Relaxed point defects in MnAl2Si (P63/mmc)

Each is one defect in a periodic cell, named by the atoms that it adds and removes. Nearby atoms may have rearranged, and its site needn't be the most stable one. Unless it was free, the lattice is the bulk crystal's, which may come from another functional.

One Mn vacancy (Al32Mn15Si16, net moment 0.2 μB), relaxed in r2SCAN:
63
Lattice="0 6.8572 -7.9437 8.0156 -6.8572 0 16.0312 -13.7144 -15.8874" pbc="T T T"
Mn 20.079 -11.454 -21.845
Si 18.048 -10.275 -21.845
Si 16.031 -6.893 -21.845
Al 16.031 -9.156 -20.512
Al 13.969 -5.753 -20.461
Al 22.046 -14.891 -19.209
Al 20.013 -11.443 -19.207
Si 20.039 -13.722 -17.873
Mn 18.029 -12.589 -17.863
Si 18.043 -10.296 -17.871
Mn 16.031 -9.171 -17.866
Mn 14.033 -5.732 -17.883
Si 16.031 -6.883 -17.846
Al 16.031 -11.459 -16.547
Al 14.004 -8.004 -16.535
Al 12.049 -4.586 -16.539
Al 18.094 -12.61 -15.285
Al 16.031 -9.098 -15.286
Al 20.031 -16.007 -15.243
Al 14.038 -5.718 -15.239
Mn 18.04 -14.801 -13.901
Si 14.006 -10.294 -13.901
Mn 14.082 -8.055 -13.901
Si 12.083 -6.895 -13.901
Mn 11.983 -4.597 -13.901
Si 10.04 -3.437 -13.901
Al 12.015 -9.15 -12.56
Al 6.022 1.139 -12.564
Al 10.078 -5.753 -12.518
Al 8.016 -2.241 -12.516
Al 18.032 -14.891 -11.265
Al 16.031 -11.459 -11.256
Al 14.004 -8.004 -11.268
Al 12.049 -4.586 -11.264
Si 8.016 -0.026 -9.957
Si 14.019 -10.296 -9.932
Mn 12.023 -9.161 -9.93
Si 12.023 -6.865 -9.93
Mn 10.013 -5.732 -9.94
Si 10.028 -3.439 -9.932
Mn 8.016 -2.314 -9.937
Mn 6.018 1.125 -9.919
Al 10.043 -8.004 -8.591
Al 8.016 -4.586 -8.572
Al 6.014 -1.177 -8.594
Al 3.982 2.272 -8.596
Al 12.031 -9.15 -7.299
Al 10.009 -5.718 -7.295
Al 8.016 -2.299 -7.291
Al 5.953 1.104 -7.342
Mn 9.964 -8.055 -5.958
Si 8.016 -6.836 -5.958
Mn 8.016 -4.556 -5.958
Si 5.999 -3.418 -5.958
Mn 6.007 -1.086 -5.958
Si 3.948 -0.038 -5.958
Al 4.016 -2.292 -4.616
Al 1.993 1.139 -4.621
Al 10.043 -8.004 -3.325
Al 8.016 -4.586 -3.343
Si 6.004 -3.439 -1.984
Mn 4.008 -2.304 -1.986
Al 2.001 -1.177 -0.65

One Al vacancy (Al31Mn16Si16, net moment 0.9 μB), relaxed in r2SCAN:
63
Lattice="0 6.8572 -7.9437 8.0156 -6.8572 0 16.0312 -13.7144 -15.8874" pbc="T T T"
Si 16.031 -6.886 -21.888
Mn 20.047 -11.433 -21.827
Al 16.031 -9.127 -20.469
Al 14.382 -5.554 -20.296
Al 22.003 -14.84 -19.235
Al 20.086 -11.528 -19.24
Mn 18.043 -12.584 -17.873
Si 18.054 -10.285 -17.887
Mn 16.031 -9.154 -17.877
Si 20.008 -13.758 -17.825
Mn 13.983 -5.805 -17.813
Al 16.031 -11.427 -16.518
Al 14.044 -8.041 -16.513
Al 12.044 -4.591 -16.499
Al 20.031 -15.994 -15.235
Al 18.049 -12.583 -15.211
Al 16.031 -9.142 -15.203
Al 14.051 -5.747 -15.242
Mn 16.031 -11.449 -14.015
Mn 18.032 -14.876 -13.884
Si 14.041 -10.315 -13.915
Mn 14.013 -8.017 -13.883
Mn 12.015 -4.576 -13.883
Si 10.006 -3.457 -13.915
Si 12.001 -6.868 -13.827
Si 8.016 -0.074 -13.823
Al 12.046 -9.184 -12.521
Al 6.014 1.138 -12.538
Al 9.665 -5.554 -12.352
Al 8.016 -2.628 -12.399
Al 18.075 -14.84 -11.292
Al 14.079 -8.025 -11.299
Al 11.976 -4.671 -11.296
Si 16.031 -13.694 -10.018
Si 14.088 -10.392 -10.015
Si 9.959 -3.535 -10.015
Mn 12.094 -9.197 -9.919
Si 12.054 -6.901 -9.881
Mn 10.064 -5.805 -9.869
Mn 8.016 -2.257 -9.87
Mn 6.003 1.13 -9.929
Al 8.016 -4.635 -8.715
Al 10.002 -8.041 -8.57
Al 3.987 2.266 -8.555
Al 6.041 -1.17 -8.545
Al 12.031 -9.137 -7.292
Al 9.995 -5.747 -7.298
Al 8.016 -2.37 -7.291
Al 5.997 1.131 -7.268
Si 6.012 -3.462 -5.953
Si 2.004 3.395 -5.953
Mn 10.034 -8.017 -5.939
Mn 8.016 -4.605 -5.937
Mn 6.015 -1.162 -5.94
Si 4.031 -0.011 -5.883
Al 3.985 -2.327 -4.577
Al 2.001 1.138 -4.594
Al 9.968 -8.025 -3.355
Al 8.016 -4.571 -3.331
Si 8.016 -6.81 -1.961
Si 5.993 -3.428 -1.999
Mn 3.938 -2.34 -1.975
Al 1.974 -1.17 -0.602

One Si vacancy (Al32Mn16Si15, net moment 1.1 μB), relaxed in r2SCAN:
63
Lattice="0 6.8572 -7.9437 8.0156 -6.8572 0 16.0312 -13.7144 -15.8874" pbc="T T T"
Al 22.092 -12.587 -23.177
Mn 20.021 -11.388 -21.845
Al 16.031 -9.076 -20.506
Al 14.077 -5.73 -20.513
Al 22.052 -14.853 -19.212
Al 20.06 -11.446 -19.238
Si 20.039 -13.707 -17.873
Mn 18.036 -12.579 -17.898
Si 18.043 -10.284 -17.879
Mn 16.031 -9.158 -17.853
Mn 14.026 -5.722 -17.849
Al 18.026 -14.853 -16.534
Al 16.031 -11.45 -16.531
Al 14.027 -8.011 -16.511
Al 12.003 -4.589 -16.509
Al 20.033 -15.994 -15.257
Al 14.03 -5.71 -15.252
Al 17.986 -12.587 -15.234
Al 16.031 -9.153 -15.245
Mn 17.978 -14.819 -13.901
Mn 16.031 -11.495 -13.901
Si 14.042 -10.297 -13.901
Mn 14.014 -8.004 -13.901
Si 12.027 -6.829 -13.901
Mn 12.041 -4.531 -13.901
Si 10.005 -3.44 -13.901
Si 8.016 -0.02 -13.901
Al 9.97 -5.73 -12.569
Al 8.016 -2.296 -12.558
Al 6.015 1.147 -12.551
Al 12.018 -9.137 -12.546
Al 18.026 -14.853 -11.268
Al 16.031 -11.45 -11.272
Al 14.027 -8.011 -11.292
Al 12.003 -4.589 -11.294
Mn 6.01 1.135 -9.954
Si 16.031 -13.707 -9.899
Si 14.02 -10.284 -9.924
Mn 12.023 -9.146 -9.93
Si 12.023 -6.85 -9.93
Mn 10.021 -5.722 -9.905
Si 10.027 -3.427 -9.924
Mn 8.016 -2.301 -9.949
Al 10.02 -8.011 -8.567
Al 8.016 -4.55 -8.555
Al 6.021 -1.139 -8.591
Al 4.028 2.269 -8.565
Al 12.029 -9.137 -7.313
Al 10.017 -5.71 -7.308
Al 8.016 -2.219 -7.297
Mn 10.032 -8.004 -5.958
Mn 8.016 -4.578 -5.958
Si 6.02 -3.438 -5.958
Mn 6.069 -1.105 -5.958
Si 4.004 0.029 -5.958
Si 1.995 3.419 -5.958
Al 4.014 -2.28 -4.602
Al 2.001 1.147 -4.608
Al 8.016 -4.55 -3.36
Al 10.02 -8.011 -3.349
Si 8.016 -6.85 -2.016
Si 6.004 -3.427 -1.992
Mn 4.008 -2.289 -1.986
